Orthorhombic AgCaAlAs2 from first principles

This crystal was built from LiCaAlAs2 (Pmmm; itself a randomly generated crystal) by replacing Li by Ag.

VASP relaxed the cell in PBE, with PBE PAW potentials (Al, Ca_sv, As, Ag), a 520 eV cutoff, Gaussian smearing of 0.1 eV. A copy was also relaxed with the machine-learned potential PET-OMat-S.

Computing times, on virtual CPUs of a shared server
Method | k-points | One run
PBE (VASP) | 10×7×6 | not given
r2SCAN (GPAW) | 10×7×6 | 6.9 min on 4 CPUs
PET-OMat-S | n/a | under 1 s on 1 CPU
One run is the wall time to compute the 5-atom cell from scratch, at fixed geometry with those k-points, plus any analysis of its bands, orbitals and charges, which differs between methods.

A machine-learned potential finds that this structure, once disturbed, distorts and gains at least 305 meV per atom. The density of states is a broadened average over interpolated bands, and can be 20% or more from the value at the Fermi level itself.

The crystal is orthorhombic (Pmmm). Its primitive cell in extended XYZ format, in Å:
5
Lattice="3.9311 0 0 0 4.9077 0 0 0 7.1912" pbc="T T T"
Ag 1.966 2.454 3.596
Al 1.966 2.454 0
Ca 0 0 3.596
As 0 2.454 1.72
As 0 2.454 5.471

Formation energy (eV/atom): PBE gives −0.140, PET-OMat-S gives −0.133
Volume per atom (Å³): PBE gives 27.75, PET-OMat-S gives 27.75
Density of states at E_F (states/eV per atom): PBE gives 0.35

It has no band gap in PBE.

At 0 K, PET-OMat-S finds it unstable, with imaginary vibration at the zone centre (down to 121i cm⁻¹).